Relaxed structures: Pm-3m Ni3Ge(111) on Im-3m W(111)

3 cells of Ni3Ge(111) on 4 of W(111), with [11-2] along [10-1]; the film is strained by +3.5% and +3.5% in the plane and −2.4% along its normal. The learned potential PET-MAD placed the film on the substrate, for up to three pairs of terminations. DFT then relaxed up to 6 Å on each side of the interface, with the rest of the substrate held and the rest of the film rigid, and the same atoms of each slab alone.

The interface (18 Ge, 54 Ni and 52 W atoms), relaxed in r2SCAN+rVV10:
124
Lattice="8.9346 0 0 -4.4673 7.7376 0 0 0 35.84" pbc="T T F"
W -2.229 3.865 6.948
W 2.238 3.865 6.948
W -4.463 7.734 6.948
W 0.005 7.734 6.948
W 2.24 1.286 7.679
W 6.708 1.286 7.679
W 0.007 5.154 7.679
W 4.474 5.154 7.679
W 0.004 2.573 8.466
W 4.471 2.573 8.466
W -2.229 6.442 8.466
W 2.238 6.442 8.466
W -2.23 3.867 9.436
W 2.238 3.867 9.436
W -4.463 7.735 9.436
W 0.004 7.735 9.436
W 2.237 1.288 10.352
W 6.704 1.288 10.352
W 0.003 5.157 10.352
W 4.47 5.157 10.352
W 0.002 2.579 11.262
W 4.469 2.579 11.262
W -2.232 6.447 11.262
W 2.235 6.447 11.262
W 0 0 12.184
W 4.467 0 12.184
W -2.234 3.869 12.184
W 2.234 3.869 12.184
W 2.233 1.283 13.114
W 6.706 1.288 13.11
W 0 5.16 13.113
W 4.474 5.158 13.115
W -0.003 2.579 13.987
W 4.47 2.577 13.986
W -2.231 6.447 13.989
W 2.236 6.449 13.986
W 4.469 0 14.929
W 2.235 3.867 14.897
W 6.7 3.864 14.931
W -4.464 7.736 14.936
W -0.009 5.168 15.85
W 2.236 1.271 15.854
W 6.707 1.283 15.86
W 4.488 5.159 15.855
W -0.002 2.586 16.655
W 4.467 2.566 16.654
W -2.225 6.441 16.689
W 2.247 6.443 16.653
W 2.239 3.867 17.475
W 0.017 0.039 17.648
W 6.672 3.851 17.638
W 0.031 7.707 17.641
Ni 2.237 0.017 18.92
Ni -1.113 1.944 18.932
Ni 5.579 1.926 18.927
Ni 1.143 1.952 18.921
Ni 4.45 3.881 18.918
Ni -1.113 5.788 18.94
Ni 1.114 5.78 18.904
Ni 5.561 5.805 18.921
Ni 2.253 7.734 18.913
Ge 3.348 1.942 19.085
Ge 0.014 3.874 19.088
Ge 3.341 5.786 19.096
Ni 8.93 0.001 20.409
Ni 6.697 3.864 20.397
Ni 0.014 7.734 20.383
Ge 6.704 1.288 21.02
Ge -2.234 6.446 20.994
Ni 2.223 1.302 21.087
Ni 0.014 2.525 21.091
Ni 4.51 2.602 21.086
Ni 4.461 5.134 21.09
Ni 0.032 5.164 21.088
Ni 2.181 6.475 21.086
Ge 2.236 3.868 21.257
Ni 7.534 0.059 22.928
Ni 5.223 1.193 22.932
Ni 7.361 2.625 22.929
Ni -1.564 5.127 22.93
Ni -3.704 6.536 22.932
Ni -1.414 7.685 22.931
Ge 0.755 1.267 23.012
Ge 5.231 3.883 23.011
Ge 0.729 6.455 23.014
Ni 3.02 2.538 23.057
Ni 0.694 3.858 23.059
Ni 3 5.222 23.057
Ni 1.497 0.003 24.976
Ni 5.956 -0.001 24.974
Ni -0.739 1.288 24.973
Ge 3.73 1.292 24.964
Ni 1.489 2.578 24.974
Ni 5.964 2.582 24.976
Ge -0.737 3.871 24.964
Ni 3.729 3.868 24.973
Ni -2.978 5.158 24.974
Ni 1.497 5.161 24.976
Ni -0.739 6.447 24.973
Ge 3.73 6.45 24.964
Ni 0.008 0.005 26.939
Ni 2.231 1.296 26.942
Ge 6.711 1.29 26.942
Ni 0.003 2.573 26.941
Ni 4.475 2.585 26.939
Ni -2.236 3.876 26.942
Ge 2.244 3.869 26.942
Ni 0.008 5.164 26.939
Ni 4.47 5.152 26.941
Ge -2.224 6.448 26.942
Ni 2.231 6.455 26.942
Ni 0.003 7.732 26.941
Ni 7.448 0.01 28.876
Ni 5.233 1.294 28.87
Ni 2.98 2.589 28.876
Ni 7.445 2.575 28.874
Ni 0.766 3.873 28.87
Ni -1.487 5.168 28.876
Ni 2.978 5.154 28.874
Ni -3.702 6.452 28.87
Ni -1.489 7.733 28.874
Ge 0.745 1.291 28.959
Ge 5.213 3.87 28.959
Ge 0.746 6.449 28.959

The strained slab of Pm-3m Ni3Ge(111) alone (18 Ge and 54 Ni atoms), relaxed in r2SCAN+rVV10:
72
Lattice="8.9346 0 0 -4.4673 7.7376 0 0 0 23.04" pbc="T T F"
Ge 3.717 1.285 6.526
Ge -0.75 3.864 6.526
Ge 3.717 6.443 6.526
Ni 1.486 0.003 6.614
Ni 5.957 0.006 6.615
Ni -0.745 1.291 6.614
Ni 1.49 2.585 6.615
Ni 5.953 2.582 6.614
Ni 3.722 3.87 6.614
Ni -2.978 5.165 6.615
Ni 1.486 5.161 6.614
Ni -0.745 6.449 6.614
Ge 6.7 1.292 8.54
Ge 2.233 3.871 8.54
Ge -2.235 6.45 8.54
Ni 4.465 0.001 8.552
Ni 2.232 1.289 8.551
Ni -0.002 2.58 8.552
Ni 4.46 2.573 8.551
Ni 6.699 3.868 8.551
Ni -0.007 5.152 8.551
Ni 4.465 5.16 8.552
Ni 2.232 6.448 8.551
Ni 4.46 7.731 8.551
Ni 7.438 0.002 10.524
Ge 0.742 1.288 10.53
Ni 5.213 1.29 10.525
Ni 2.971 2.581 10.524
Ni 7.443 2.578 10.527
Ni 0.745 3.87 10.525
Ge 5.209 3.867 10.53
Ni -1.496 5.16 10.524
Ni 2.976 5.157 10.527
Ni -3.722 6.449 10.525
Ge 0.742 6.447 10.53
Ni -1.492 7.736 10.527
Ni 1.489 0.002 12.512
Ge 3.722 1.29 12.5
Ni 8.188 1.287 12.509
Ni 1.481 2.577 12.509
Ni 5.956 2.581 12.512
Ge -0.745 3.87 12.5
Ni 3.721 3.867 12.509
Ni 1.489 5.16 12.512
Ni 5.949 5.156 12.509
Ni -0.747 6.446 12.509
Ge 3.722 6.449 12.5
Ni 1.481 7.736 12.509
Ni 0 0.004 14.475
Ni 2.223 1.295 14.478
Ge 6.703 1.288 14.479
Ni -0.005 2.572 14.477
Ni 4.467 2.583 14.475
Ge 2.236 3.868 14.479
Ni 6.69 3.874 14.478
Ni 0 5.163 14.475
Ni 4.462 5.151 14.477
Ge -2.232 6.447 14.479
Ni 2.223 6.453 14.478
Ni -0.005 7.731 14.477
Ni 7.44 0.009 16.412
Ni 5.225 1.293 16.406
Ni 2.972 2.588 16.412
Ni 7.437 2.573 16.41
Ni 0.757 3.872 16.406
Ni -1.495 5.167 16.412
Ni 2.97 5.152 16.41
Ni -3.71 6.451 16.406
Ni -1.497 7.732 16.41
Ge 0.738 1.29 16.495
Ge 5.205 3.869 16.495
Ge 0.738 6.448 16.495
